Relaxed point defects in In4Se3 (Pnnm)

Each is one defect in a periodic cell, named by the atoms that it adds and removes. Nearby atoms may have rearranged, and its site needn't be the most stable one. Unless it was free, the lattice is the bulk crystal's, which may come from another functional.

Se in place of one In atom (In47Se37, charge -2, atomic moments summing to 0.7 μB), relaxed in r2SCAN+rVV10:
84
Lattice="0 0 12.2961 12.3687 0 0 0 15.3017 0" pbc="T T T"
Se 4.58 1.42 0.031
Se 7.928 3.488 0.002
Se 4.257 6.498 0.016
In 1.291 6.687 0.027
In 1.957 10.839 0.049
Se 4.484 11.708 0.045
In 7.482 0.963 1.885
Se 10.456 1.225 2.029
In 7.968 7.111 2.042
Se 10.675 11.224 2.017
In 8.182 12.15 2.006
In 4.55 14.125 2.016
In 4.244 3.113 2.059
Se 1.812 4.171 2.091
In 6.516 4.74 2.073
Se 10.513 6.211 2.064
In 4.457 8.124 2.089
Se 1.91 9.051 2.097
In 5.928 10.489 2.121
Se 1.751 13.994 2.164
In 12.246 12.604 3.921
In 0.314 2.813 4.042
In 1.74 0.433 4.106
Se 4.299 1.394 4.132
Se 7.914 3.471 4.112
In 10.399 4.427 4.102
Se 4.239 6.431 4.113
Se 8.112 8.773 4.088
In 11.043 8.923 4.067
Se 4.474 11.786 4.121
Se 8.035 13.869 4.087
In 10.575 14.825 4.069
In 1.238 6.595 4.181
In 1.992 10.817 4.171
In 7.443 1.087 6.133
Se 10.397 1.171 6.139
In 7.941 7.105 6.148
In 4.463 8.112 6.131
In 5.893 10.479 6.143
Se 10.63 11.183 6.069
In 8.17 12.07 6.108
In 4.167 3.128 6.215
Se 1.703 4.072 6.162
In 6.49 4.723 6.175
Se 10.485 6.181 6.154
Se 1.933 9.061 6.192
In 4.738 14.151 6.237
Se 1.838 14.214 6.264
In 1.327 6.58 8.122
In 11.067 8.895 8.12
In 12.054 12.49 8.061
Se 7.9 3.472 8.22
In 10.391 4.418 8.214
Se 4.304 6.477 8.2
Se 8.098 8.802 8.179
Se 4.531 11.723 8.173
Se 8.024 13.814 8.178
In 10.546 14.833 8.216
Se 4.235 1.411 8.312
In 0.344 2.839 8.254
In 1.987 10.945 8.254
In 1.681 0.407 8.633
Se 1.811 4.356 10.149
Se 1.982 13.543 10.093
Se 10.216 1.214 10.211
In 6.493 4.768 10.248
Se 10.501 6.229 10.225
In 7.957 7.132 10.231
In 4.431 8.144 10.246
Se 1.893 9.094 10.245
Se 10.651 11.174 10.207
In 7.337 0.927 10.34
In 4.195 3.177 10.342
In 5.934 10.478 10.255
In 8.183 12.139 10.29
In 4.698 14.104 10.435
Se 1.295 0.961 11.71
In 0.445 3.252 12.248
In 12.094 12.514 12.189
In 11.268 15.13 12.229
In 10.353 4.493 12.288
Se 8.103 8.795 12.295
In 11.037 8.91 12.265
Se 8.196 13.879 12.293
